Relaxed crystal structures

CoTi2O4 (C2/m), relaxed in r2SCAN+U:
{"group": "C2/m", "cell": {"a": 10.443, "b": 6.084, "c": 5.996, "beta": 124.9}, "sites": [["Co", "4i", 0.377, 0, 0.6248], ["Ti", "2a", 0, 0, 0], ["Ti", "2c", 0, 0, 0.5], ["Ti", "4e", 0.25, 0.25, 0], ["O", "4i", 0.2345, 0, 0.2215], ["O", "4i", 0.2456, 0, 0.7717], ["O", "8j", 0.0091, 0.2331, 0.754]]}
